Relaxed structures: Fm-3m Ag(110) on F-43m GaN(110)

4 cells of Ag(110) on 3 of GaN(110), with [1-10] along [1-1-2]; the film is strained by −4.6% and −4.6% in the plane and +5.9% along its normal. The learned potential PET-MAD placed the film on the substrate, for up to three pairs of terminations. DFT then relaxed up to 6 Å on each side of the interface, with the rest of the substrate held and the rest of the film rigid, and the same atoms of each slab alone.

The interface (Ag32Ga36N36), relaxed in r2SCAN+rVV10:
104
Lattice="3.1795 4.4965 0 -6.359 4.4965 0 0 0 43.2" pbc="T T F"
N -3.177 3.362 6.509
N 0.003 3.362 6.509
N -3.177 7.858 6.509
Ga -1.588 2.466 6.737
Ga 1.592 2.466 6.737
Ga -1.588 6.962 6.737
Ga 0.002 0.015 8.067
Ga -3.177 4.512 8.067
Ga 0.002 4.512 8.067
N -4.768 5.612 8.107
N -1.588 5.612 8.107
N 1.591 5.612 8.107
Ga -1.589 2.258 9.718
Ga 1.591 2.258 9.718
N -3.179 3.382 9.691
N 0.001 3.382 9.691
Ga -1.589 6.754 9.718
N -3.179 7.878 9.691
Ga 0 0 11.284
N -1.59 1.124 11.284
Ga -3.179 4.497 11.284
Ga 0 4.497 11.284
N -4.769 5.621 11.284
N -1.59 5.621 11.284
Ga -1.59 2.248 12.874
Ga 1.59 2.248 12.874
N -3.179 3.372 12.874
N 0 3.372 12.874
Ga -1.59 6.745 12.874
N -3.179 7.869 12.874
Ga 0 0 14.464
N -1.59 1.124 14.464
Ga -3.179 4.497 14.464
Ga 0 4.497 14.464
N -4.769 5.621 14.464
N -1.59 5.621 14.464
Ga -1.59 2.248 16.054
Ga 1.59 2.248 16.054
N -3.179 3.372 16.054
N 0 3.372 16.054
Ga -1.59 6.745 16.054
N -3.179 7.869 16.054
Ga 0 0 17.643
N -1.59 1.124 17.643
Ga -3.179 4.497 17.643
Ga 0 4.497 17.643
N -4.769 5.621 17.643
N -1.59 5.621 17.643
Ga -1.59 2.25 19.238
Ga 1.588 2.253 19.222
N -3.181 3.372 19.232
N 0 3.375 19.233
Ga -1.587 6.743 19.233
N -3.179 7.865 19.22
Ga 0 0.015 20.781
N -1.592 1.134 20.828
Ga -3.18 4.502 20.818
Ga 0 4.505 20.827
N -4.769 5.625 20.799
N -1.589 5.62 20.815
Ga 1.581 2.279 22.385
N -3.189 3.384 22.424
N -0.012 3.369 22.412
Ga -1.569 6.726 22.426
N -3.159 7.835 22.361
Ga -1.601 2.265 22.458
Ga 0.025 0.13 23.753
Ga 0.021 4.514 24.012
Ga -3.238 4.606 23.954
N -1.566 5.589 23.989
N 1.595 5.573 23.975
N -4.801 5.682 23.953
Ag -0.919 7.018 25.718
Ag 0.692 2.455 25.757
Ag 2.337 4.615 26.168
Ag -2.22 4.5 26.261
Ag -4.741 4.61 27.436
Ag -3.168 6.857 27.494
Ag 0.069 4.556 27.635
Ag -1.538 2.317 27.654
Ag 0.879 2.294 29.123
Ag -2.388 4.629 29.133
Ag 2.471 4.572 29.134
Ag -0.776 6.845 29.062
Ag -1.554 2.345 30.619
Ag 0.044 4.587 30.61
Ag -3.126 6.839 30.65
Ag -4.717 4.576 30.657
Ag 0.843 2.339 32.171
Ag -2.336 4.587 32.171
Ag 2.433 4.587 32.171
Ag -0.747 6.835 32.171
Ag -1.54 2.344 33.692
Ag -4.72 4.592 33.692
Ag 0.05 4.592 33.692
Ag -3.13 6.84 33.692
Ag 0.842 2.341 35.254
Ag -2.338 4.59 35.254
Ag 2.431 4.59 35.254
Ag -0.748 6.838 35.254
Ag -1.544 2.342 36.722
Ag -4.724 4.59 36.722
Ag 0.046 4.59 36.722
Ag -3.134 6.839 36.722

The strained slab of Fm-3m Ag(110) alone (Ag32), relaxed in r2SCAN+rVV10:
32
Lattice="3.1795 4.4965 0 -6.359 4.4965 0 0 0 24" pbc="T T F"
Ag 0.768 2.413 6.686
Ag -2.292 4.58 6.676
Ag 2.359 4.66 6.687
Ag -0.703 6.831 6.678
Ag -4.734 4.616 8.073
Ag -3.143 6.865 8.07
Ag -1.56 2.373 8.227
Ag 0.03 4.622 8.229
Ag 0.867 2.345 9.71
Ag -2.386 4.647 9.718
Ag 2.456 4.592 9.713
Ag -0.797 6.895 9.717
Ag -1.551 2.374 11.224
Ag 0.041 4.62 11.223
Ag -4.735 4.619 11.258
Ag -3.146 6.867 11.258
Ag 0.831 2.37 12.773
Ag -2.349 4.618 12.773
Ag 2.421 4.618 12.773
Ag -0.759 6.866 12.773
Ag -1.552 2.374 14.294
Ag -4.732 4.623 14.294
Ag 0.037 4.623 14.294
Ag -3.142 6.871 14.294
Ag 0.829 2.372 15.856
Ag -2.35 4.62 15.856
Ag 2.419 4.62 15.856
Ag -0.761 6.869 15.856
Ag -1.557 2.373 17.324
Ag -4.736 4.621 17.324
Ag 0.033 4.621 17.324
Ag -3.147 6.87 17.324
